Relaxed structures: Pnma LaRhO3(001) on Cmc21 BaMgF4(010)

1 cell of LaRhO3(001) on 2 of BaMgF4(010), with [100] along [001]; the film is strained by +4.3% and +0.8% in the plane and −2.9% along its normal. The learned potential PET-MAD placed the film on the substrate, for up to three pairs of terminations. DFT then relaxed up to 6 Å on each side of the interface, with the rest of the substrate held and the rest of the film rigid, and the same atoms of each slab alone.

The interface (12 Ba, 48 F, 16 La, 12 Mg, 48 O and 16 Rh atoms), relaxed in r2SCAN+rVV10:
152
Lattice="0 5.7646 0 -8.217 0 0 0 0 56" pbc="T T F"
F -6.163 4.315 6.961
F -2.054 4.315 6.961
F -6.163 1.431 7.337
F -2.054 1.431 7.337
Ba -4.111 2.891 7.825
Ba -0.003 2.891 7.825
Mg -6.162 5.606 8.402
Mg -2.054 5.606 8.402
F -4.109 5.572 8.573
F 0 5.572 8.573
F -6.163 3.886 9.483
F -2.055 3.886 9.483
F -6.163 0.961 10.034
F -2.054 0.961 10.034
F -8.216 2.664 10.863
F -4.108 2.664 10.863
Mg -6.161 2.69 11.006
Mg -2.053 2.69 11.006
Ba -4.109 5.752 11.834
Ba 0 5.752 11.834
F -6.163 4.199 12.192
F -2.054 4.199 12.192
F -6.163 1.515 12.561
F -2.054 1.515 12.561
F -4.109 4.397 14.082
F 0 4.397 14.082
F -4.109 1.317 14.451
F 0 1.317 14.451
Ba -6.163 2.869 14.809
Ba -2.054 2.869 14.809
Mg -4.109 5.569 15.636
Mg 0 5.569 15.636
F -6.163 5.54 15.76
F -2.054 5.54 15.76
F -4.109 3.819 16.565
F 0 3.819 16.565
F -4.109 0.937 17.2
F 0 0.937 17.2
F -6.163 2.657 18.006
F -2.054 2.657 18.006
Mg -4.109 2.687 18.13
Mg 0 2.687 18.13
Ba -6.163 5.752 18.956
Ba -2.054 5.752 18.956
F -4.109 4.199 19.315
F 0 4.199 19.315
F -4.109 1.515 19.683
F 0 1.515 19.683
F -6.163 4.397 21.205
F -2.054 4.397 21.205
F -6.163 1.317 21.573
F -2.054 1.317 21.573
Ba -8.214 2.865 21.943
Ba -4.112 2.865 21.943
Mg -6.162 5.568 22.767
Mg -2.053 5.574 22.754
F -8.215 5.543 22.874
F -4.109 5.543 22.874
F -6.162 3.803 23.706
F -2.053 3.835 23.716
F -6.161 0.961 24.34
F -2.053 0.976 24.311
F -8.212 2.656 25.189
F -4.11 2.656 25.189
Mg -6.161 2.683 25.343
Mg -2.052 2.699 25.307
Ba -4.088 5.681 25.974
Ba -0.016 5.681 25.975
F -2.052 4.233 26.432
F -6.16 4.273 26.381
F -6.159 1.485 26.933
F -2.051 1.534 26.856
O -3.94 0.115 28.552
O -0.158 0.115 28.553
La -2.049 1.323 29.334
La -6.156 0.877 29.358
O -6.156 4.258 29.382
Rh -4.082 4.178 29.614
Rh -0.013 4.178 29.615
O -2.048 3.772 29.782
O -7.862 2.301 30.452
O -4.451 2.302 30.454
O -7.939 5.116 31.301
O -4.371 5.115 31.3
O -2.044 0.986 31.678
La -6.155 3.622 31.993
Rh -4.087 1.145 32.12
Rh -0.001 1.146 32.12
La -2.046 4.34 32.248
O -6.152 1.246 32.565
O -3.686 2.862 33.17
O -0.401 2.866 33.164
O -0.402 0.007 33.806
O -3.668 5.761 33.793
O -6.156 4.149 34.348
La -2.042 1.511 34.7
Rh -8.214 4.024 34.815
Rh -4.103 4.026 34.814
La -6.166 0.776 34.926
O -2.05 3.91 35.283
O -7.819 2.269 35.818
O -4.543 2.286 35.832
O -7.812 5.158 36.484
O -4.537 5.168 36.475
O -2.049 1.031 37.021
La -6.164 3.658 37.379
Rh -8.212 1.143 37.49
Rh -4.105 1.142 37.489
La -2.042 4.396 37.6
O -6.157 1.267 37.957
O -3.666 2.88 38.512
O -0.398 2.895 38.497
O -3.668 5.761 39.146
O -0.402 0.007 39.158
O -6.156 4.149 39.701
La -2.042 1.511 40.053
Rh -8.214 4.024 40.168
Rh -4.103 4.026 40.167
La -6.166 0.776 40.279
O -2.05 3.91 40.636
O -7.819 2.269 41.171
O -4.543 2.286 41.185
O -7.812 5.158 41.837
O -4.537 5.168 41.828
O -2.049 1.031 42.374
La -6.164 3.658 42.731
Rh -8.212 1.143 42.843
Rh -4.105 1.142 42.842
La -2.042 4.396 42.953
O -6.157 1.267 43.31
O -0.398 2.895 43.85
O -3.666 2.88 43.865
O -3.663 5.761 44.492
O -0.426 5.759 44.497
O -6.146 4.143 45.058
La -2.045 1.466 45.429
Rh -8.208 4.036 45.537
Rh -4.086 4.038 45.535
La -6.151 0.726 45.674
O -2.04 3.864 46.016
O -7.879 2.237 46.363
O -4.46 2.261 46.38
O -7.819 5.187 47.201
O -4.469 5.192 47.195
O -2.038 0.874 47.969
Rh -4.054 1.303 48.046
Rh -0.006 1.302 48.056
La -6.132 3.682 48.237
La -2.02 4.148 48.327
O -6.146 1.353 48.366
O -3.91 3.015 49.029
O -0.138 3.011 49.04

The strained slab of Pnma LaRhO3(001) alone (16 La, 48 O and 16 Rh atoms), relaxed in r2SCAN+rVV10:
80
Lattice="0 5.7646 0 -8.217 0 0 0 0 33.6" pbc="T T F"
O -3.93 0.188 6.583
O -0.144 0.187 6.584
O -6.147 4.202 7.224
La -2.037 1.299 7.306
La -6.145 0.834 7.396
Rh -8.208 4.224 7.575
Rh -4.083 4.223 7.575
O -2.038 3.802 7.697
O -7.823 2.336 8.449
O -4.469 2.337 8.451
O -7.866 5.144 9.261
O -4.434 5.147 9.257
O -2.037 0.992 9.624
La -6.146 3.612 9.969
Rh -8.207 1.159 10.097
Rh -4.083 1.159 10.098
La -2.04 4.338 10.187
O -6.145 1.25 10.556
O -3.662 2.874 11.139
O -0.413 2.877 11.135
O -0.395 0.008 11.777
O -3.662 5.761 11.765
O -6.149 4.15 12.319
La -2.036 1.512 12.671
Rh -8.207 4.025 12.786
Rh -4.096 4.026 12.785
La -6.159 0.777 12.898
O -2.043 3.91 13.255
O -7.812 2.27 13.79
O -4.536 2.287 13.803
O -4.53 5.168 14.447
O -7.805 5.158 14.455
O -2.042 1.032 14.992
La -6.157 3.659 15.35
Rh -8.206 1.144 15.462
Rh -4.098 1.142 15.461
La -2.035 4.397 15.571
O -6.15 1.268 15.929
O -3.659 2.881 16.483
O -0.391 2.896 16.468
O -0.395 0.008 17.13
O -3.662 5.761 17.117
O -6.149 4.15 17.672
La -2.036 1.512 18.024
Rh -8.207 4.025 18.139
Rh -4.096 4.026 18.138
La -6.159 0.777 18.25
O -2.043 3.91 18.607
O -7.812 2.27 19.142
O -4.536 2.287 19.156
O -7.805 5.158 19.808
O -4.53 5.168 19.799
O -2.042 1.032 20.345
La -6.157 3.659 20.703
Rh -8.206 1.144 20.814
Rh -4.098 1.142 20.814
La -2.035 4.397 20.924
O -6.15 1.268 21.281
O -3.659 2.881 21.836
O -0.391 2.896 21.821
O -3.656 5.761 22.463
O -0.419 5.76 22.468
O -6.139 4.144 23.029
La -2.038 1.467 23.4
Rh -8.201 4.036 23.508
Rh -4.08 4.039 23.506
La -6.145 0.727 23.645
O -2.033 3.864 23.987
O -7.873 2.238 24.334
O -4.454 2.262 24.352
O -7.813 5.188 25.172
O -4.463 5.193 25.167
O -2.031 0.874 25.94
Rh -4.047 1.304 26.017
Rh 0.001 1.303 26.027
La -6.125 3.683 26.208
O -6.139 1.354 26.337
La -2.014 4.148 26.298
O -3.903 3.016 27
O -0.131 3.012 27.011
